Relaxed structures from a DFT study of CH2C(CH)CH adsorbed on Ru/Si-terminated CsCl-type RuSi(110)

They can include metastable forms and reference structures, such as a clean host or a free molecule. Learned potentials proposed many of the starting structures, and made any amorphous part.

A slab (C4H4Ru32Si32), relaxed in rev-vdW-DF2 with the first 32 atoms held:
72
Lattice="10.1525 0 0 -3.3842 9.5719 0 0 0 22.5" pbc="T T F"
Ru 0.846 1.196 6
Si 3.384 1.196 6
Ru 5.922 1.196 6
Si 8.46 1.196 6
Si 0 3.59 6
Ru 2.538 3.59 6
Si 5.076 3.59 6
Ru 7.614 3.59 6
Ru -0.846 5.982 6
Si 1.692 5.982 6
Ru 4.23 5.982 6
Si 6.768 5.982 6
Si -1.692 8.375 6
Ru 0.846 8.375 6
Si 3.384 8.375 6
Ru 5.922 8.375 6
Si 0 0 8.072
Ru 2.538 0 8.072
Si 5.076 0 8.072
Ru 7.614 0 8.072
Ru -0.846 2.393 8.072
Si 1.692 2.393 8.072
Ru 4.23 2.393 8.072
Si 6.768 2.393 8.072
Si -1.692 4.786 8.072
Ru 0.846 4.786 8.072
Si 3.384 4.786 8.072
Ru 5.922 4.786 8.072
Ru -2.538 7.179 8.072
Si 0 7.179 8.072
Ru 2.538 7.179 8.072
Si 5.076 7.179 8.072
Ru 0.843 1.202 10.08
Ru 5.891 1.216 10.109
Ru 7.611 3.593 10.064
Ru -0.835 5.971 10.103
Ru 4.234 5.966 10.147
Ru 0.834 8.382 10.062
Si 3.381 8.396 10.147
Ru 5.92 8.367 10.075
Si 3.392 1.187 10.209
Si 8.46 1.194 10.161
Si 0 3.606 10.198
Ru 2.578 3.555 10.202
Si 5.093 3.594 10.186
Si 1.645 6.014 10.182
Si 6.775 5.968 10.181
Si -1.701 8.361 10.153
Ru 9.26 2.389 12.089
Ru 7.596 7.169 12.112
Ru 2.509 7.308 12.107
Ru -0.875 9.512 12.098
Ru 4.244 9.557 12.107
Si 1.61 2.222 12.235
Ru 6.04 4.681 12.151
Ru 0.824 4.758 12.199
Si 3.204 5.079 12.162
Si 5.105 7.217 12.24
Si 5.098 0.009 12.305
Ru 4.333 2.269 12.315
Si 6.806 2.32 12.269
Si -1.686 4.789 12.293
Si -0.005 7.118 12.281
Si 6.749 9.547 12.284
C 4.138 4.186 13.454
C 1.76 3.344 13.729
C 3.231 3.209 14.014
H 5.031 4.491 14.062
C 3.844 2.038 14.541
H 1.111 3.192 14.598
H 3.218 1.198 14.849
H 4.81 2.121 15.043

A slab (C4H4Ru32Si32), relaxed in rev-vdW-DF2 with the first 32 atoms held:
72
Lattice="10.1525 0 0 -3.3842 9.5719 0 0 0 22.5" pbc="T T F"
Ru 0.846 1.196 6
Si 3.384 1.196 6
Ru 5.922 1.196 6
Si 8.46 1.196 6
Si 0 3.59 6
Ru 2.538 3.59 6
Si 5.076 3.59 6
Ru 7.614 3.59 6
Ru -0.846 5.982 6
Si 1.692 5.982 6
Ru 4.23 5.982 6
Si 6.768 5.982 6
Si -1.692 8.375 6
Ru 0.846 8.375 6
Si 3.384 8.375 6
Ru 5.922 8.375 6
Si 0 0 8.072
Ru 2.538 0 8.072
Si 5.076 0 8.072
Ru 7.614 0 8.072
Ru -0.846 2.393 8.072
Si 1.692 2.393 8.072
Ru 4.23 2.393 8.072
Si 6.768 2.393 8.072
Si -1.692 4.786 8.072
Ru 0.846 4.786 8.072
Si 3.384 4.786 8.072
Ru 5.922 4.786 8.072
Ru -2.538 7.179 8.072
Si 0 7.179 8.072
Ru 2.538 7.179 8.072
Si 5.076 7.179 8.072
Ru 0.843 1.199 10.068
Ru 5.923 1.194 10.066
Ru 2.534 3.591 10.088
Ru 7.641 3.602 10.136
Ru 4.226 5.984 10.068
Si 6.736 6.001 10.145
Ru 0.842 8.343 10.137
Si -1.72 8.399 10.145
Ru 5.889 8.398 10.061
Si 3.399 1.184 10.153
Si 8.457 1.202 10.172
Si 0.01 3.574 10.205
Si 5.092 3.579 10.153
Ru -0.78 5.934 10.249
Si 1.709 5.977 10.206
Si 3.377 8.376 10.172
Ru 2.528 0.029 12.102
Ru 7.564 0.035 12.116
Ru -0.77 2.322 12.142
Ru 4.267 2.367 12.096
Ru 5.89 4.786 12.102
Ru 2.631 7.132 12.142
Ru 7.502 7.258 12.083
Si 1.763 2.302 12.214
Si 3.492 4.749 12.214
Si 10.133 0.026 12.293
Si 6.781 2.41 12.253
Ru 1.102 4.603 12.33
Si 8.247 4.958 12.32
Si 5.045 7.189 12.295
Si -0.233 7.321 12.321
Si 1.681 9.555 12.252
C -0.773 4.374 13.653
C 0.694 6.443 13.652
H -0.985 3.443 14.218
C 0.347 5.135 14.187
H 1.503 6.951 14.216
C 1.468 4.34 14.589
H 1.305 3.319 14.942
H 2.378 4.829 14.943

A slab (C4H4Ru32Si32), relaxed in rev-vdW-DF2 with the first 32 atoms held:
72
Lattice="10.1525 0 0 -3.3842 9.5719 0 0 0 22.5" pbc="T T F"
Ru 0.846 1.196 6
Si 3.384 1.196 6
Ru 5.922 1.196 6
Si 8.46 1.196 6
Si 0 3.59 6
Ru 2.538 3.59 6
Si 5.076 3.59 6
Ru 7.614 3.59 6
Ru -0.846 5.982 6
Si 1.692 5.982 6
Ru 4.23 5.982 6
Si 6.768 5.982 6
Si -1.692 8.375 6
Ru 0.846 8.375 6
Si 3.384 8.375 6
Ru 5.922 8.375 6
Si 0 0 8.072
Ru 2.538 0 8.072
Si 5.076 0 8.072
Ru 7.614 0 8.072
Ru -0.846 2.393 8.072
Si 1.692 2.393 8.072
Ru 4.23 2.393 8.072
Si 6.768 2.393 8.072
Si -1.692 4.786 8.072
Ru 0.846 4.786 8.072
Si 3.384 4.786 8.072
Ru 5.922 4.786 8.072
Ru -2.538 7.179 8.072
Si 0 7.179 8.072
Ru 2.538 7.179 8.072
Si 5.076 7.179 8.072
Ru 0.846 1.197 10.066
Ru 5.922 1.196 10.089
Ru 2.553 3.579 10.079
Ru 7.625 3.602 10.125
Ru 4.23 5.983 10.065
Ru 0.836 8.363 10.126
Ru 5.908 8.386 10.08
Si 3.387 1.203 10.164
Si 8.458 1.19 10.165
Si 0.02 3.568 10.173
Si 5.079 3.59 10.185
Ru -0.846 5.983 10.158
Si 1.694 5.961 10.188
Si 6.766 6.003 10.188
Si -1.714 8.397 10.174
Si 3.382 8.374 10.186
Ru 7.599 0.023 12.129
Ru 2.527 0.066 12.114
Ru 9.317 2.328 12.115
Ru 4.245 2.37 12.129
Ru 5.869 4.835 12.107
Ru 2.592 7.127 12.109
Si 6.755 2.405 12.242
Si 3.425 4.739 12.242
Ru 0.924 4.753 12.156
Si 5.035 7.225 12.242
Ru 7.537 7.21 12.157
Si 1.705 9.56 12.242
Si 1.694 2.443 12.293
Si -1.589 4.639 12.279
Si -0.105 7.327 12.273
Si 6.766 9.521 12.292
C 8.083 5.774 13.722
C 0.388 6.197 13.715
H 7.206 5.558 14.349
H 1.268 6.417 14.339
C -0.839 5.988 14.515
C -0.837 5.993 15.872
H -1.754 5.825 16.438
H 0.081 6.168 16.435
